Relaxed structures from a DFT study of S on C's site at the coherent twin boundary on (111) in C (Fd-3m)

They can include metastable forms and reference structures, such as a clean host or a free molecule. Learned potentials proposed many of the starting structures, and made any amorphous part.

A guest at one site (C431S), relaxed in r2SCAN:
432
Lattice="7.5515 -4.3599 0 0 8.7197 0 0 0 37.0507" pbc="T T T"
S 0 8.45 1.412
C 6.295 -2.168 1.517
C 2.563 -0.002 1.534
C 5.035 -0.01 1.52
C 1.257 2.192 1.517
C 3.768 2.169 1.519
C 6.255 2.153 1.534
C 2.517 4.35 1.52
C 0 4.365 1.519
C 4.989 4.358 1.534
C 1.297 6.512 1.534
C 3.785 6.529 1.519
C 3.802 -0.74 2.035
C 6.29 -0.72 2.031
C 2.517 1.45 2.04
C 5.008 1.418 2.041
C 1.262 3.639 2.031
C 3.75 3.62 2.035
C 0 5.815 2.046
C 2.544 5.778 2.041
C 5.035 5.81 2.04
C 1.431 -0.795 2.133
C 0 1.552 2.063
C 6.12 3.565 2.134
C 1.297 -0.741 3.627
C 3.786 -0.739 3.591
C 6.294 -0.733 3.583
C 2.518 1.447 3.585
C 5.026 1.436 3.59
C 0 1.456 3.585
C 1.258 3.627 3.583
C 3.766 3.621 3.591
C 6.254 3.619 3.628
C 0 5.802 3.588
C 2.526 5.796 3.59
C 5.034 5.807 3.585
C 5.039 -1.461 4.102
C 1.266 0.722 4.102
C 3.775 0.714 4.104
C 6.292 0.717 4.1
C 0 2.903 4.107
C 2.513 2.899 4.102
C 5.015 2.885 4.128
C 1.261 5.077 4.1
C 3.777 5.074 4.104
C 6.286 5.082 4.102
C 2.537 7.245 4.128
C 0 7.251 4.108
C 5.037 -1.462 5.645
C 1.26 0.72 5.643
C 3.774 0.716 5.646
C 6.292 0.717 5.643
C 0 2.902 5.646
C 2.515 2.898 5.645
C 1.26 5.077 5.643
C 3.778 5.076 5.646
C 6.292 5.08 5.643
C 0 7.256 5.646
C 5.024 2.891 5.656
C 2.528 7.251 5.656
C 6.294 -2.187 6.159
C 2.519 -0.01 6.16
C 5.035 -0.009 6.158
C 1.258 2.173 6.158
C 3.77 2.168 6.165
C 6.291 2.169 6.16
C 5.033 4.35 6.16
C 0 4.353 6.159
C 2.518 4.35 6.158
C 1.261 6.529 6.16
C 3.782 6.528 6.165
C 0 8.712 6.155
C 6.294 -2.188 7.697
C 2.517 -0.008 7.698
C 5.035 -0.008 7.697
C 1.258 2.172 7.697
C 3.773 2.17 7.7
C 6.293 2.171 7.697
C 0 4.353 7.697
C 2.517 4.351 7.697
C 5.035 4.351 7.698
C 1.259 6.531 7.697
C 3.779 6.53 7.7
C 0 8.712 7.695
C 3.777 -0.735 8.214
C 6.294 -0.734 8.213
C 0 1.446 8.213
C 2.516 1.445 8.216
C 5.034 1.445 8.214
C 1.259 3.626 8.213
C 3.775 3.625 8.214
C 6.293 3.625 8.213
C 0 5.805 8.214
C 2.518 5.805 8.214
C 5.036 5.805 8.216
C 1.259 7.985 8.213
C 3.776 -0.734 9.777
C 6.293 -0.733 9.777
C 0 1.446 9.776
C 2.517 1.446 9.778
C 5.035 1.446 9.777
C 1.259 3.626 9.777
C 3.776 3.626 9.777
C 6.293 3.626 9.776
C 0 5.806 9.777
C 2.518 5.806 9.777
C 5.035 5.806 9.778
C 1.259 7.986 9.776
C 6.294 -2.186 10.293
C 2.517 -0.007 10.293
C 5.035 -0.007 10.293
C 1.259 2.173 10.293
C 3.776 2.173 10.294
C 6.293 2.173 10.293
C 0 4.353 10.293
C 2.517 4.353 10.293
C 5.035 4.353 10.293
C 1.259 6.533 10.293
C 3.776 6.533 10.294
C 0 8.713 10.293
C 6.293 -2.185 11.831
C 2.517 -0.006 11.831
C 5.035 -0.006 11.831
C 1.259 2.174 11.831
C 3.776 2.174 11.831
C 6.293 2.174 11.831
C 0 4.354 11.831
C 2.518 4.354 11.831
C 5.035 4.354 11.831
C 1.259 6.534 11.831
C 3.776 6.534 11.831
C 0 8.714 11.831
C 5.035 -1.459 12.344
C 1.259 0.721 12.344
C 3.776 0.721 12.344
C 6.293 0.721 12.344
C 0 2.901 12.344
C 2.518 2.901 12.344
C 5.035 2.901 12.344
C 1.259 5.081 12.344
C 3.776 5.081 12.344
C 6.293 5.081 12.344
C 0 7.261 12.344
C 2.518 7.261 12.344
C 5.035 -1.457 13.883
C 1.259 0.722 13.883
C 3.776 0.722 13.883
C 6.293 0.722 13.883
C 0 2.902 13.883
C 2.518 2.902 13.883
C 5.035 2.902 13.883
C 1.259 5.082 13.883
C 3.776 5.082 13.883
C 6.293 5.082 13.883
C 0 7.262 13.883
C 2.518 7.262 13.883
C 3.776 -0.731 14.396
C 6.293 -0.73 14.396
C 0 1.449 14.396
C 2.518 1.449 14.396
C 5.035 1.449 14.396
C 1.259 3.629 14.396
C 3.776 3.629 14.396
C 6.293 3.629 14.396
C 0 5.809 14.396
C 2.518 5.809 14.396
C 5.035 5.809 14.396
C 1.259 7.989 14.396
C 3.776 -0.729 15.935
C 6.293 -0.729 15.935
C 0 1.45 15.935
C 2.518 1.45 15.935
C 5.035 1.45 15.935
C 1.259 3.63 15.935
C 3.776 3.63 15.935
C 6.293 3.63 15.935
C 0 5.81 15.935
C 2.518 5.81 15.935
C 5.035 5.81 15.935
C 1.259 7.99 15.935
C 6.293 -2.182 16.448
C 2.518 -0.003 16.448
C 5.035 -0.002 16.448
C 1.259 2.177 16.448
C 3.776 2.177 16.448
C 6.293 2.177 16.448
C 0 4.357 16.448
C 2.518 4.357 16.448
C 5.035 4.357 16.448
C 1.259 6.537 16.448
C 3.776 6.537 16.448
C 0 8.717 16.448
C 6.293 -2.181 17.987
C 2.518 -0.001 17.987
C 5.035 -0.001 17.987
C 1.259 2.178 17.987
C 3.776 2.178 17.987
C 6.293 2.178 17.987
C 0 4.358 17.987
C 2.518 4.358 17.987
C 5.035 4.358 17.987
C 1.259 6.538 17.987
C 3.776 6.538 17.987
C 0 8.718 17.987
C 6.293 -3.634 18.499
C 2.518 -1.454 18.499
C 5.035 -1.454 18.499
C 1.259 0.726 18.499
C 3.776 0.726 18.499
C 6.293 0.726 18.499
C 0 2.905 18.499
C 2.518 2.905 18.499
C 5.035 2.905 18.499
C 1.259 5.085 18.499
C 3.776 5.085 18.499
C 0 7.265 18.499
C 6.293 -3.633 20.038
C 2.518 -1.453 20.038
C 5.035 -1.453 20.038
C 1.259 0.727 20.038
C 3.776 0.727 20.038
C 6.293 0.727 20.038
C 0.001 2.906 20.038
C 2.518 2.906 20.038
C 5.035 2.906 20.038
C 1.259 5.086 20.038
C 3.776 5.086 20.038
C 0.001 7.266 20.038
C 5.035 -2.906 20.551
C 1.259 -0.726 20.551
C 3.776 -0.726 20.551
C 6.293 -0.726 20.551
C 0.001 1.454 20.551
C 2.518 1.454 20.551
C 5.035 1.454 20.551
C 1.259 3.633 20.551
C 3.776 3.633 20.551
C 6.293 3.633 20.551
C 0.001 5.813 20.551
C 2.518 5.813 20.551
C 5.035 -2.905 22.09
C 1.259 -0.725 22.09
C 3.776 -0.725 22.09
C 6.293 -0.725 22.09
C 0.001 1.455 22.09
C 2.518 1.455 22.09
C 5.035 1.455 22.09
C 1.259 3.635 22.09
C 3.776 3.635 22.09
C 6.293 3.635 22.09
C 0.001 5.814 22.09
C 2.518 5.814 22.09
C 3.776 -2.178 22.603
C 6.293 -2.178 22.603
C 0.001 0.002 22.603
C 2.518 0.002 22.603
C 5.035 0.002 22.603
C 1.259 2.182 22.603
C 3.776 2.182 22.603
C 6.293 2.182 22.603
C 0.001 4.361 22.603
C 2.518 4.361 22.603
C 5.035 4.361 22.603
C 1.259 6.541 22.603
C 3.776 -2.177 24.142
C 6.293 -2.177 24.142
C 0.001 0.003 24.142
C 2.518 0.003 24.142
C 5.035 0.003 24.142
C 1.259 2.183 24.142
C 3.776 2.183 24.142
C 6.293 2.183 24.142
C 0.001 4.363 24.142
C 2.518 4.363 24.142
C 5.035 4.363 24.142
C 1.259 6.542 24.142
C 6.293 -3.63 24.655
C 2.518 -1.45 24.655
C 5.035 -1.45 24.655
C 1.259 0.73 24.655
C 3.776 0.73 24.655
C 6.294 0.73 24.655
C 0.001 2.91 24.655
C 2.518 2.91 24.655
C 5.035 2.91 24.655
C 1.259 5.089 24.655
C 3.776 5.09 24.655
C 0.001 7.269 24.655
C 6.294 -3.629 26.193
C 2.518 -1.449 26.193
C 5.035 -1.449 26.193
C 1.259 0.731 26.193
C 3.776 0.731 26.193
C 6.294 0.731 26.193
C 0.001 2.911 26.193
C 2.518 2.911 26.193
C 5.035 2.911 26.193
C 1.259 5.091 26.193
C 3.776 5.091 26.193
C 0.001 7.27 26.193
C 5.035 -2.902 26.709
C 1.259 -0.722 26.709
C 3.776 -0.722 26.709
C 6.293 -0.722 26.709
C 0.001 1.458 26.709
C 2.518 1.458 26.709
C 5.035 1.458 26.709
C 1.259 3.638 26.709
C 3.776 3.638 26.709
C 6.294 3.638 26.709
C 0.001 5.817 26.709
C 2.518 5.818 26.709
C 5.035 -2.901 28.272
C 1.259 -0.721 28.272
C 3.776 -0.721 28.272
C 6.293 -0.721 28.272
C 0.001 1.459 28.272
C 2.518 1.459 28.272
C 5.035 1.459 28.272
C 1.259 3.639 28.272
C 3.776 3.639 28.272
C 6.294 3.639 28.272
C 0.001 5.819 28.272
C 2.518 5.819 28.272
C 6.293 -3.627 28.789
C 2.517 -1.447 28.788
C 5.035 -1.447 28.789
C 1.259 0.733 28.789
C 3.777 0.733 28.788
C 6.294 0.732 28.789
C 0.001 2.912 28.788
C 2.518 2.913 28.789
C 5.035 2.913 28.788
C 1.259 5.092 28.789
C 3.776 5.093 28.788
C 0.001 7.272 28.789
C 6.293 -3.626 30.327
C 2.518 -1.446 30.325
C 5.034 -1.446 30.326
C 1.26 0.734 30.327
C 3.777 0.734 30.326
C 6.294 0.733 30.327
C 0.001 2.913 30.325
C 2.519 2.914 30.326
C 5.035 2.914 30.325
C 1.259 5.093 30.327
C 3.776 5.094 30.326
C 0.001 7.273 30.327
C 3.775 -2.172 30.839
C 6.293 -2.172 30.839
C 0.001 0.007 30.84
C 2.519 0.008 30.839
C 5.035 0.007 30.84
C 1.26 2.188 30.839
C 3.778 2.188 30.839
C 6.293 2.186 30.839
C 0.001 4.365 30.839
C 2.518 4.367 30.841
C 5.034 4.367 30.839
C 1.26 6.546 30.839
C 3.774 -2.17 32.377
C 6.292 -2.17 32.378
C 0.001 0.009 32.379
C 2.521 0.009 32.377
C 5.035 0.008 32.381
C 1.261 2.19 32.378
C 3.779 2.189 32.377
C 6.293 2.186 32.378
C 0.001 4.365 32.377
C 2.518 4.368 32.381
C 5.032 4.369 32.377
C 1.26 6.546 32.378
C 5.029 -2.895 32.887
C 1.263 -0.719 32.889
C 3.777 -0.718 32.894
C 6.293 -0.718 32.895
C 0.001 1.465 32.888
C 2.524 1.465 32.887
C 5.035 1.461 32.895
C 1.26 3.642 32.895
C 3.776 3.642 32.894
C 6.29 3.641 32.889
C 0.001 5.815 32.888
C 2.518 5.821 32.895
C 5.026 -2.893 34.422
C 1.264 -0.72 34.424
C 3.777 -0.717 34.438
C 6.293 -0.717 34.438
C 0.001 1.468 34.423
C 2.527 1.467 34.422
C 5.036 1.461 34.439
C 1.26 3.643 34.438
C 3.776 3.642 34.438
C 6.289 3.64 34.424
C 0.001 5.815 34.423
C 2.517 5.821 34.439
C 6.275 -3.615 34.92
C 1.278 0.745 34.92
C 0.001 7.26 34.912
C 2.52 -1.446 34.952
C 5.034 -1.444 34.951
C 3.778 0.735 34.952
C 6.294 0.736 34.953
C 0.001 2.919 34.95
C 2.519 2.916 34.951
C 5.033 2.914 34.952
C 1.259 5.095 34.953
C 3.775 5.095 34.952
C 6.278 -3.597 36.446
C 1.275 0.763 36.445
C 0.001 7.275 36.449
C 2.523 -1.448 36.499
C 5.035 -1.444 36.5
C 3.777 0.733 36.501
C 6.293 0.739 36.502
C 0.001 2.921 36.498
C 2.517 2.916 36.5
C 5.029 2.912 36.499
C 1.26 5.099 36.502
C 3.776 5.092 36.501
C 0.001 0.065 36.792
C 3.781 -2.177 37.019
C 6.296 -2.164 37.009
C 2.522 0.001 37.012
C 5.035 0.006 37.018
C 1.257 2.196 37.008
C 3.772 2.183 37.019
C 6.286 2.197 37.018
C 0.001 4.375 37.019
C 2.518 4.366 37.018
C 5.031 4.361 37.013
C 1.266 6.557 37.018

A guest at one site (C431S), relaxed in r2SCAN:
432
Lattice="7.5515 -4.3599 0 0 8.7197 0 0 0 37.0507" pbc="T T T"
S 7.319 4.226 0.073
C 3.777 -2.174 1.517
C 6.293 -2.176 1.524
C 2.531 0.01 1.528
C 5.041 0.003 1.518
C 1.274 2.186 1.528
C 3.789 2.187 1.517
C 6.312 2.182 1.518
C 0.006 4.358 1.517
C 2.523 4.363 1.518
C 5.046 4.375 1.518
C 1.263 6.537 1.524
C 0.058 0.032 1.745
C 5.037 -2.899 2.037
C 3.785 -0.721 2.036
C 6.299 -0.724 2.035
C 2.531 1.461 2.038
C 5.046 1.459 2.034
C 1.268 3.638 2.036
C 3.787 3.64 2.034
C 0.009 5.811 2.037
C 2.523 5.816 2.035
C 1.299 -0.722 2.091
C 0.025 1.485 2.091
C 6.301 3.637 2.087
C 5.041 -2.901 3.584
C 1.285 -0.733 3.616
C 3.786 -0.723 3.585
C 6.3 -0.721 3.584
C 0.008 1.479 3.616
C 2.529 1.459 3.586
C 5.043 1.458 3.583
C 1.267 3.639 3.585
C 3.785 3.638 3.583
C 6.288 3.63 3.624
C 0.009 5.815 3.584
C 2.526 5.816 3.585
C 6.297 -3.626 4.113
C 2.535 -1.454 4.115
C 5.043 -1.448 4.099
C 1.273 0.734 4.114
C 3.786 0.731 4.098
C 6.3 0.731 4.097
C 0.008 2.921 4.114
C 2.526 2.912 4.098
C 5.037 2.907 4.113
C 1.268 5.091 4.099
C 3.784 5.09 4.097
C 0.009 7.265 4.113
C 6.299 -3.626 5.647
C 2.531 -1.453 5.65
C 5.043 -1.449 5.642
C 1.27 0.733 5.648
C 3.784 0.73 5.642
C 6.3 0.731 5.642
C 0.008 2.918 5.649
C 2.525 2.911 5.642
C 5.037 2.907 5.648
C 1.267 5.091 5.642
C 3.784 5.09 5.642
C 0.01 7.267 5.648
C 3.786 -2.177 6.159
C 6.301 -2.173 6.16
C 0.008 0.004 6.158
C 2.528 0.003 6.159
C 5.042 0.004 6.155
C 1.267 2.187 6.159
C 3.781 2.183 6.159
C 6.299 2.183 6.158
C 0.008 4.367 6.159
C 2.525 4.364 6.155
C 5.04 4.363 6.158
C 1.269 6.542 6.16
C 3.785 -2.177 7.697
C 6.3 -2.175 7.696
C 0.007 0.004 7.695
C 2.525 0.003 7.696
C 5.042 0.004 7.695
C 1.266 2.185 7.696
C 3.781 2.183 7.696
C 6.3 2.183 7.696
C 0.007 4.366 7.697
C 2.524 4.364 7.695
C 5.041 4.363 7.696
C 1.267 6.543 7.697
C 5.042 -2.903 8.213
C 1.266 -0.723 8.212
C 3.783 -0.724 8.212
C 6.3 -0.722 8.213
C 0.007 1.457 8.212
C 2.524 1.457 8.213
C 5.041 1.456 8.212
C 1.266 3.638 8.212
C 3.782 3.636 8.212
C 6.299 3.637 8.212
C 0.007 5.817 8.213
C 2.525 5.816 8.213
C 5.041 -2.904 9.776
C 1.265 -0.724 9.775
C 3.782 -0.724 9.775
C 6.299 -0.723 9.776
C 0.006 1.456 9.775
C 2.523 1.456 9.776
C 5.04 1.456 9.775
C 1.265 3.637 9.775
C 3.781 3.636 9.775
C 6.299 3.636 9.775
C 0.006 5.816 9.776
C 2.523 5.816 9.776
C 3.782 -2.177 10.292
C 6.299 -2.177 10.292
C 0.006 0.003 10.291
C 2.523 0.003 10.292
C 5.04 0.003 10.292
C 1.264 2.183 10.292
C 3.781 2.183 10.292
C 6.298 2.183 10.292
C 0.006 4.363 10.292
C 2.523 4.363 10.292
C 5.04 4.363 10.292
C 1.264 6.543 10.292
C 3.78 -2.178 11.83
C 6.298 -2.178 11.83
C 0.005 0.002 11.829
C 2.522 0.002 11.83
C 5.039 0.002 11.83
C 1.263 2.182 11.83
C 3.78 2.182 11.83
C 6.298 2.182 11.83
C 0.005 4.362 11.83
C 2.522 4.362 11.83
C 5.039 4.362 11.83
C 1.263 6.542 11.83
C 6.297 -3.631 12.342
C 2.522 -1.451 12.343
C 5.039 -1.451 12.343
C 1.263 0.729 12.342
C 3.78 0.729 12.343
C 6.297 0.729 12.343
C 0.004 2.909 12.343
C 2.522 2.909 12.343
C 5.039 2.909 12.343
C 1.263 5.089 12.343
C 3.78 5.089 12.343
C 0.004 7.269 12.342
C 6.296 -3.632 13.881
C 2.521 -1.452 13.881
C 5.038 -1.452 13.881
C 1.262 0.728 13.881
C 3.779 0.728 13.881
C 6.296 0.728 13.881
C 0.003 2.908 13.881
C 2.521 2.908 13.881
C 5.038 2.908 13.881
C 1.262 5.088 13.881
C 3.779 5.088 13.881
C 0.003 7.268 13.881
C 5.038 -2.905 14.394
C 1.262 -0.725 14.394
C 3.779 -0.725 14.394
C 6.296 -0.725 14.394
C 0.003 1.455 14.394
C 2.52 1.455 14.394
C 5.037 1.455 14.394
C 1.262 3.635 14.394
C 3.779 3.635 14.394
C 6.296 3.635 14.394
C 0.003 5.815 14.394
C 2.52 5.815 14.394
C 5.037 -2.906 15.933
C 1.261 -0.726 15.933
C 3.778 -0.726 15.933
C 6.295 -0.726 15.933
C 0.002 1.454 15.933
C 2.519 1.454 15.933
C 5.037 1.454 15.933
C 1.261 3.634 15.933
C 3.778 3.634 15.933
C 6.295 3.634 15.933
C 0.002 5.814 15.933
C 2.519 5.814 15.933
C 3.778 -2.179 16.446
C 6.295 -2.179 16.446
C 0.002 0.001 16.446
C 2.519 0.001 16.446
C 5.036 0.001 16.446
C 1.261 2.181 16.446
C 3.778 2.181 16.446
C 6.295 2.181 16.446
C 0.002 4.361 16.446
C 2.519 4.361 16.446
C 5.036 4.361 16.446
C 1.261 6.541 16.446
C 3.777 -2.18 17.985
C 6.294 -2.18 17.985
C 0.001 0 17.985
C 2.518 0 17.985
C 5.035 0 17.985
C 1.26 2.18 17.985
C 3.777 2.18 17.985
C 6.294 2.18 17.985
C 0.001 4.36 17.985
C 2.518 4.36 17.985
C 5.035 4.36 17.985
C 1.26 6.54 17.985
C 6.294 -3.633 18.498
C 2.518 -1.453 18.498
C 5.035 -1.453 18.498
C 1.259 0.727 18.498
C 3.776 0.727 18.498
C 6.294 0.727 18.498
C 0.001 2.907 18.498
C 2.518 2.907 18.498
C 5.035 2.907 18.498
C 1.259 5.087 18.498
C 3.776 5.087 18.498
C 0.001 7.267 18.498
C 6.293 -3.634 20.037
C 2.517 -1.454 20.037
C 5.034 -1.454 20.037
C 1.258 0.726 20.037
C 3.776 0.726 20.037
C 6.293 0.726 20.037
C 0 2.906 20.037
C 2.517 2.906 20.037
C 5.034 2.906 20.037
C 1.258 5.086 20.037
C 3.776 5.086 20.037
C 0 7.266 20.037
C 5.034 -2.907 20.55
C 1.258 -0.727 20.55
C 3.775 -0.727 20.55
C 6.292 -0.727 20.55
C 0 1.453 20.55
C 2.517 1.453 20.55
C 5.034 1.453 20.55
C 1.258 3.633 20.55
C 3.775 3.633 20.55
C 6.292 3.633 20.55
C 0 5.813 20.55
C 2.517 5.813 20.55
C 7.55 -2.908 22.089
C 3.774 -0.728 22.089
C 6.291 -0.728 22.089
C 2.516 1.452 22.089
C 5.033 1.452 22.089
C 7.55 1.452 22.089
C 1.257 3.632 22.089
C 3.774 3.632 22.089
C 6.291 3.632 22.089
C 2.516 5.812 22.089
C 5.033 5.812 22.089
C 1.257 7.992 22.089
C 6.291 -2.181 22.602
C 2.515 -0.001 22.602
C 5.033 -0.001 22.602
C 7.55 -0.001 22.602
C 1.257 2.179 22.602
C 3.774 2.179 22.602
C 6.291 2.179 22.602
C 2.515 4.359 22.602
C 5.033 4.359 22.602
C 7.55 4.359 22.602
C 1.257 6.539 22.602
C 3.774 6.539 22.602
C 6.29 -2.182 24.141
C 2.515 -0.002 24.14
C 5.032 -0.002 24.141
C 7.549 -0.002 24.141
C 1.256 2.178 24.14
C 3.773 2.178 24.14
C 6.29 2.178 24.14
C 2.515 4.358 24.141
C 5.032 4.358 24.14
C 7.549 4.358 24.14
C 1.256 6.538 24.141
C 3.773 6.538 24.141
C 5.031 -1.455 24.654
C 7.549 -1.455 24.654
C 1.256 0.725 24.654
C 3.773 0.725 24.654
C 6.29 0.725 24.654
C 2.514 2.905 24.654
C 5.031 2.905 24.654
C 7.549 2.905 24.654
C 1.256 5.085 24.654
C 3.773 5.085 24.654
C 6.29 5.085 24.654
C 2.514 7.265 24.654
C 5.03 -1.456 26.191
C 7.548 -1.456 26.191
C 1.255 0.724 26.191
C 3.772 0.724 26.191
C 6.289 0.724 26.191
C 2.513 2.904 26.191
C 5.03 2.904 26.191
C 7.548 2.904 26.191
C 1.255 5.084 26.191
C 3.772 5.084 26.191
C 6.289 5.084 26.191
C 2.513 7.264 26.191
C 7.547 -2.909 26.708
C 3.772 -0.729 26.708
C 6.289 -0.729 26.708
C 2.513 1.451 26.708
C 5.03 1.451 26.708
C 7.547 1.451 26.708
C 1.255 3.631 26.708
C 3.772 3.631 26.708
C 6.289 3.631 26.708
C 2.513 5.811 26.708
C 5.03 5.811 26.708
C 1.254 7.991 26.708
C 7.546 -2.91 28.27
C 3.77 -0.729 28.271
C 6.288 -0.73 28.27
C 2.512 1.45 28.271
C 5.029 1.45 28.271
C 7.546 1.45 28.271
C 1.254 3.63 28.271
C 3.771 3.63 28.271
C 6.288 3.63 28.271
C 2.512 5.81 28.27
C 5.029 5.81 28.271
C 1.253 7.99 28.27
C 5.029 -1.456 28.787
C 7.546 -1.457 28.786
C 1.253 0.723 28.788
C 3.77 0.724 28.787
C 6.287 0.723 28.787
C 2.512 2.903 28.787
C 5.029 2.903 28.787
C 7.546 2.904 28.788
C 1.253 5.083 28.787
C 3.77 5.083 28.787
C 6.288 5.083 28.788
C 2.511 7.264 28.786
C 5.027 -1.457 30.325
C 7.545 -1.458 30.323
C 1.253 0.723 30.326
C 3.77 0.723 30.325
C 6.287 0.722 30.325
C 2.511 2.903 30.325
C 5.028 2.903 30.324
C 7.545 2.903 30.326
C 1.252 5.082 30.325
C 3.769 5.083 30.325
C 6.287 5.083 30.326
C 2.51 7.264 30.323
C 6.286 -2.184 30.838
C 2.511 -0.003 30.838
C 5.028 -0.004 30.839
C 7.545 -0.007 30.835
C 1.253 2.176 30.838
C 3.77 2.177 30.838
C 6.286 2.176 30.838
C 2.511 4.356 30.839
C 5.027 4.356 30.838
C 7.545 4.356 30.84
C 1.252 6.536 30.838
C 3.766 6.538 30.835
C 6.284 -2.183 32.376
C 2.511 -0.002 32.378
C 5.027 -0.004 32.379
C 7.545 -0.01 32.372
C 1.254 2.176 32.378
C 3.77 2.177 32.378
C 6.285 2.173 32.377
C 2.51 4.356 32.379
C 5.024 4.357 32.377
C 7.546 4.357 32.382
C 1.251 6.534 32.376
C 3.763 6.539 32.371
C 7.546 -2.909 32.893
C 3.767 -0.728 32.892
C 6.285 -0.733 32.89
C 5.027 1.448 32.893
C 7.544 1.437 32.88
C 2.514 1.452 32.89
C 1.253 3.627 32.892
C 3.768 3.63 32.893
C 6.285 3.628 32.891
C 2.507 5.81 32.89
C 5.016 5.815 32.88
C 1.254 7.99 32.893
C 7.545 -2.902 34.434
C 3.768 -0.726 34.435
C 6.283 -0.733 34.432
C 5.027 1.447 34.436
C 7.543 1.426 34.409
C 2.515 1.452 34.43
C 1.255 3.626 34.435
C 3.767 3.63 34.436
C 6.28 3.626 34.428
C 2.507 5.808 34.432
C 5.006 5.82 34.408
C 1.259 7.985 34.435
C 6.262 -3.606 34.908
C 5.019 -1.45 34.946
C 6.283 0.711 34.946
C 5.026 2.902 34.948
C 1.254 5.072 34.946
C 3.757 5.086 34.946
C 0.008 7.226 34.909
C 7.547 -1.455 34.952
C 1.262 0.729 34.951
C 3.771 0.725 34.953
C 2.513 2.903 34.953
C 2.513 7.263 34.952
C 6.148 -3.517 36.402
C 0.028 7.083 36.403
C 7.55 -1.455 36.496
C 5.011 -1.437 36.501
C 3.783 0.728 36.505
C 6.276 0.687 36.495
C 1.345 0.777 36.474
C 2.522 2.913 36.505
C 5.037 2.908 36.491
C 1.261 5.058 36.501
C 3.733 5.092 36.495
C 2.515 7.265 36.496
C 6.269 -2.141 37.002
C 2.527 0.007 37.019
C 5.026 -0.004 37.016
C 7.547 -0.012 37.017
C 6.289 2.133 37.002
C 1.27 2.185 37.019
C 3.781 2.183 37.017
C 2.509 4.355 37.016
C 4.992 4.38 37.002
C 1.28 6.499 37.002
C 3.763 6.542 37.017
